Relaxed surfaces of AcTh2NbO8 (I-42m)

Miller indices refer to the conventional cell with roughly a = 5.6 Å, c = 11.6 Å. A slab's termination, or an adsorbate's site, needn't be the most stable one. Unless it was free, the lattice is the bulk crystal's, which may come from another functional.

A (001) slab (2 Ac, 2 Nb, 16 O and 4 Th atoms), relaxed in r2SCAN with the first 8 atoms held:
24
Lattice="5.6059 0 0 0 5.6059 0 0 0 26.6292" pbc="T T F"
Nb 0 0 11.858
Ac 2.803 2.803 11.858
O 4.508 1.098 12.928
O 1.098 4.508 12.928
O 1.609 1.609 13.701
O 3.997 3.997 13.701
Th 2.803 0 14.758
Th 0 2.803 14.758
O 1.342 1.342 7.976
O 4.264 4.264 7.976
Th 2.803 0 8.948
Th 0 2.803 8.948
O 4 1.606 9.958
O 1.606 4 9.958
O 1.1 1.1 10.81
O 4.506 4.506 10.81
O 4.378 1.228 15.839
O 1.228 4.378 15.839
O 1.574 1.574 16.555
O 4.032 4.032 16.555
Nb 2.803 2.803 17.451
Ac 0 0 17.67
O 3.838 1.768 18.521
O 1.768 3.838 18.521

A (102) slab (6 Ac, 6 Nb, 48 O and 12 Th atoms), relaxed in r2SCAN with the first 24 atoms held:
72
Lattice="5.6059 0 0 0 16.1347 0 0 0 26.8436" pbc="T T F"
O 4.508 4.179 11.931
O 1.609 0.068 11.992
O 1.194 7.848 12.29
Ac 2.803 2.224 12.414
Th 2.803 6.258 12.414
Nb 2.803 10.291 12.414
O 3.901 11.824 12.368
Th 2.803 14.325 12.414
O 3.901 8.759 12.46
O 1.194 12.735 12.538
O 1.609 4.38 12.836
O 4.508 0.27 12.897
O 1.705 10.298 13.947
O 4.412 6.188 14.007
O 3.997 13.967 14.305
Nb 0 0.276 14.43
O 1.098 1.809 14.384
Th 0 4.31 14.43
Ac 0 8.344 14.43
Th 0 12.377 14.43
O 1.098 14.879 14.475
O 3.997 2.72 14.554
O 1.705 6.389 14.912
O 4.412 10.499 14.852
O 2.203 3.857 7.563
O 3.483 13.274 8.064
O 4.183 8.21 8.308
O 4.379 0.034 8.406
Ac 2.876 6.128 8.426
O 1.064 11.197 8.366
Th 3.055 2.232 8.468
Th 2.766 9.99 8.5
O 1.799 0.217 8.564
O 1.521 8.153 8.82
O 4.602 4.166 8.9
Nb 3.098 14.782 8.912
O 1.652 14.256 10.146
O 1.309 2.587 10.238
O 4.264 10.226 10.166
Th 0.208 0.231 10.259
O 1.182 5.549 10.283
Th 5.484 8.269 10.332
Ac 0.08 12.221 10.252
O 4.264 1.942 10.367
Nb 0.025 4.082 10.427
O 4.007 6.525 10.533
O 4.264 14.544 10.518
O 1.643 10.273 10.916
O 4.446 0.295 15.927
O 1.204 4.043 16.311
O 1.461 12.158 16.326
Nb 2.828 6.485 16.417
Th 2.681 2.298 16.512
O 1.461 8.626 16.476
O 3.984 5.019 16.561
O 4.112 7.981 16.605
Th 3.011 10.337 16.585
Ac 2.883 14.481 16.592
O 1.461 0.342 16.678
O 4.455 12.446 16.698
O 1.799 6.402 17.943
Nb 0.295 11.921 17.932
O 4.324 2.415 18.024
Th 5.569 0.578 18.343
O 4.602 10.35 18.279
Ac 0.073 4.44 18.417
Th 0.252 8.336 18.375
O 1.576 10.534 18.437
O 1.38 2.357 18.536
O 3.867 15.506 18.478
O 0.68 13.428 18.779
O 5.006 6.711 19.28

A (112) slab (4 Ac, 4 Nb, 32 O and 8 Th atoms), relaxed in r2SCAN with the first 20 atoms held:
48
Lattice="7.0263 0 0 0 7.928 0 0 0 28.0462" pbc="T T F"
O 5.029 0 11.859
Ac 2.554 0 12.213
Th 6.067 1.982 12.213
Nb 2.554 3.964 12.213
Th 6.067 5.946 12.213
O 3.437 2.412 12.817
O 3.437 5.516 12.817
O 0.794 3.964 12.891
O 0.31 0 13.6
O 5.821 2.275 14.446
O 5.821 5.653 14.446
O 3.123 0 14.648
O 2.792 3.964 15.132
Nb 0.317 0 15.486
Th 3.83 1.982 15.486
Ac 0.317 3.964 15.486
Th 3.83 5.946 15.486
O 1.201 1.552 16.09
O 1.201 6.376 16.09
O 5.584 0 16.164
O 4.755 0.411 7.374
O 0.771 7.887 8.135
O 0.291 3.953 8.374
O 3.515 6.113 8.658
Ac 4.886 4.088 9.006
Th 1.28 5.951 9.01
Nb 4.708 7.843 9.024
Th 1.075 1.864 9.07
O 5.923 6.285 9.626
O 3.073 0.674 9.715
O 5.834 1.611 9.651
O 2.556 3.878 10.311
O 1.116 6.191 11.229
O 1.022 1.696 11.271
O 5.358 3.988 11.312
O 5.087 3.966 16.823
O 3.571 1.668 17.697
O 3.571 6.262 17.696
O 1.058 3.964 17.905
O 0.39 0 18.233
Th 1.579 1.875 18.68
Nb 5.122 3.965 18.734
Th 1.579 6.054 18.68
Ac 4.98 0.001 18.825
O 6.063 2.42 19.289
O 6.063 5.509 19.289
O 3.433 3.965 19.48
O 2.572 0.001 19.713

A (110) slab (6 Ac, 6 Nb, 48 O and 12 Th atoms), relaxed in r2SCAN with the first 24 atoms held:
72
Lattice="7.928 0 0 0 11.6027 0 0 0 26.1395" pbc="T T F"
Nb 0 0 11.864
Ac 3.964 0 11.864
O 2.275 1.844 11.864
O 5.653 1.844 11.864
O 2.412 4.731 11.864
O 5.516 4.731 11.864
Ac 0 5.801 11.864
Nb 3.964 5.801 11.864
O 1.689 7.645 11.864
O 6.239 7.645 11.864
O 1.552 10.533 11.864
O 6.376 10.533 11.864
O 0 1.07 13.416
O 3.964 6.871 13.416
O 0 3.958 13.553
O 3.964 9.759 13.553
Th 1.982 2.901 13.846
Th 5.946 2.901 13.846
Th 1.982 8.702 13.846
Th 5.946 8.702 13.846
O 3.964 3.958 14.139
O 0 9.759 14.139
O 3.964 1.07 14.276
O 0 6.871 14.276
O 6.826 5.253 7.423
O 5.066 11.055 7.423
Ac 4.071 5.759 7.802
Ac 7.821 11.561 7.802
O 1.828 4.26 7.9
O 2.136 10.062 7.9
O 6.725 1.963 8.011
O 5.167 7.765 8.011
O 2.118 1.078 8.055
O 1.846 6.88 8.055
Nb 0.408 5.474 8.362
Nb 3.556 11.276 8.362
O 4.124 3.923 9.406
O 7.768 9.724 9.406
O 4.112 1.13 9.634
O 7.78 6.931 9.634
Th 2.194 2.728 9.678
Th 1.77 8.529 9.678
Th 6.034 2.736 9.828
Th 5.858 8.537 9.828
O 0.138 4.184 9.878
O 3.826 9.985 9.878
O 0.03 1.017 10.261
O 3.934 6.819 10.261
O 1.686 1.855 15.812
O 6.243 1.854 15.808
O 2.278 7.656 15.812
O 5.649 7.656 15.808
Ac 0.001 0.006 15.948
Nb 3.966 0.024 15.899
O 1.591 4.716 15.862
O 6.334 4.715 15.86
Ac 3.963 5.807 15.948
Nb 7.926 5.825 15.899
O 2.373 10.517 15.862
O 5.558 10.516 15.86
O 3.968 1.201 17.287
O 7.924 7.003 17.287
Th 1.816 2.991 17.661
Th 6.106 2.988 17.66
O 3.962 3.957 17.73
Th 2.148 8.792 17.661
Th 5.786 8.79 17.66
O 0.002 9.758 17.73
O 7.926 1.624 18.025
O 7.924 4.246 17.962
O 3.966 7.425 18.025
O 3.968 10.047 17.962

A (110) slab (6 Ac, 6 Nb, 48 O and 12 Th atoms), relaxed in r2SCAN:
72
Lattice="7.928 0 0 0 11.6027 0 0 0 27.692" pbc="T T F"
Ac 0 0.106 7.935
O 1.987 1.39 8.119
O 5.941 1.39 8.119
O 2.455 10.285 8.054
O 5.473 10.285 8.054
Nb 3.964 11.292 8.567
O 3.964 3.888 9.523
O 0 7.461 9.581
O 0 10.059 9.661
Th 2.061 2.798 9.84
Th 5.867 2.798 9.84
O 3.964 1.075 9.865
O 0 3.901 9.878
Th 1.85 8.761 9.943
Th 6.078 8.761 9.943
O 3.964 10.067 10.124
O 3.964 7.152 10.21
O 0 1.101 10.313
Ac 0 5.783 11.601
Nb 3.964 5.884 11.63
O 2.42 4.807 11.724
O 5.508 4.807 11.724
O 1.659 7.699 11.85
O 6.269 7.699 11.85
Nb 0 0.039 11.868
O 2.217 1.824 11.924
O 5.711 1.824 11.924
O 1.542 10.514 11.884
O 6.386 10.514 11.884
Ac 3.964 0.054 12.125
O 3.964 6.853 13.25
O 0 3.983 13.411
O 0 1.036 13.458
O 3.964 9.671 13.576
Th 1.938 2.919 13.837
Th 5.99 2.919 13.837
Th 1.938 8.721 13.855
Th 5.99 8.721 13.855
O 3.964 3.869 14.116
O 0 6.837 14.234
O 0 9.784 14.281
O 3.964 1.052 14.442
Ac 3.964 5.855 15.567
O 1.659 1.898 15.842
O 6.269 1.898 15.842
O 1.542 4.713 15.808
O 6.386 4.713 15.808
Nb 0 5.84 15.824
O 2.217 7.625 15.768
O 5.711 7.625 15.768
O 2.42 10.608 15.968
O 5.508 10.608 15.968
Nb 3.964 0.083 16.062
Ac 0 11.585 16.091
O 0 6.903 17.379
O 3.964 1.351 17.482
O 3.964 4.266 17.568
Th 1.85 2.96 17.749
Th 6.078 2.96 17.749
O 3.964 6.876 17.827
O 0 9.703 17.814
Th 2.061 8.599 17.852
Th 5.867 8.599 17.852
O 0 4.258 18.031
O 0 1.66 18.111
O 3.964 9.69 18.168
Nb 3.964 5.49 19.125
O 2.455 4.483 19.638
O 5.473 4.483 19.638
O 1.987 7.191 19.573
O 5.941 7.191 19.573
Ac 0 5.907 19.757
